Relaxed structures: CsK2AsO4

In CsK2AsO4, every K atom was replaced by Li, Na or Rb. Each began in the structure of CsK2AsO4, and the atoms and the lattice relaxed within its symmetry.

CsK2AsO4 (I-42m), relaxed in PBEsol (Quantum ESPRESSO):
{"group": "I-42m", "cell": {"a": 6.385, "c": 7.815}, "sites": [["As", "2b", 0, 0, 0.5], ["Cs", "2a", 0, 0, 0], ["K", "4d", 0, 0.5, 0.25], ["O", "8i", 0.1583, 0.1583, 0.3751]]}

CsLi2AsO4 (I-42m), unstable to distortion according to a learned potential, relaxed in PBEsol (Quantum ESPRESSO) (doubtful: two programs disagree under PBEsol):
{"group": "I-42m", "cell": {"a": 5.548, "c": 7.6}, "sites": [["As", "2b", 0, 0, 0.5], ["Cs", "2a", 0, 0, 0], ["Li", "4d", 0, 0.5, 0.25], ["O", "8i", 0.1753, 0.1753, 0.3615]]}

CsLi2AsO4 (I-42m), unstable to distortion according to a learned potential, relaxed in r2SCAN (VASP) (doubtful: two programs disagree under PBEsol):
{"group": "I-42m", "cell": {"a": 5.558, "c": 7.654}, "sites": [["As", "2b", 0, 0, 0.5], ["Cs", "2a", 0, 0, 0], ["Li", "4d", 0, 0.5, 0.25], ["O", "8i", 0.1724, 0.1724, 0.3635]]}

CsNa2AsO4 (I-42m), relaxed in r2SCAN (VASP) (doubtful: two programs disagree under PBEsol):
{"group": "I-42m", "cell": {"a": 5.875, "c": 7.775}, "sites": [["As", "2b", 0, 0, 0.5], ["Cs", "2a", 0, 0, 0], ["Na", "4d", 0, 0.5, 0.25], ["O", "8i", 0.1672, 0.1672, 0.3719]]}

CsRb2AsO4 (I-42m), unstable to distortion according to a learned potential, relaxed in PBEsol (Quantum ESPRESSO):
{"group": "I-42m", "cell": {"a": 6.705, "c": 7.731}, "sites": [["As", "2b", 0, 0, 0.5], ["Cs", "2a", 0, 0, 0], ["O", "8i", 0.1504, 0.1504, 0.3729], ["Rb", "4d", 0, 0.5, 0.25]]}

CsRb2AsO4 (I-42m), unstable to distortion according to a learned potential, relaxed in r2SCAN (VASP):
{"group": "I-42m", "cell": {"a": 6.724, "c": 7.806}, "sites": [["As", "2b", 0, 0, 0.5], ["Cs", "2a", 0, 0, 0], ["O", "8i", 0.1484, 0.1484, 0.3761], ["Rb", "4d", 0, 0.5, 0.25]]}

CsRb2AsO4 (I-42m), held on the lattice of CsK2AsO4, relaxed in HSE06 (VASP):
{"group": "I-42m", "cell": {"a": 6.407, "c": 8.04}, "sites": [["As", "2b", 0, 0, 0.5], ["Cs", "2a", 0, 0, 0], ["O", "8i", 0.1552, 0.1552, 0.3822], ["Rb", "4d", 0, 0.5, 0.25]]}

CsRb2AsO4 (I-42m), held on the lattice of CsK2AsO4, relaxed in PBEsol (Quantum ESPRESSO):
{"group": "I-42m", "cell": {"a": 6.385, "c": 7.818}, "sites": [["As", "2b", 0, 0, 0.5], ["Cs", "2a", 0, 0, 0], ["O", "8i", 0.1585, 0.1585, 0.3778], ["Rb", "4d", 0, 0.5, 0.25]]}

CsRb2AsO4 (I-42m), held on the lattice of CsK2AsO4, relaxed in r2SCAN (VASP):
{"group": "I-42m", "cell": {"a": 6.407, "c": 7.883}, "sites": [["As", "2b", 0, 0, 0.5], ["Cs", "2a", 0, 0, 0], ["O", "8i", 0.156, 0.156, 0.3803], ["Rb", "4d", 0, 0.5, 0.25]]}
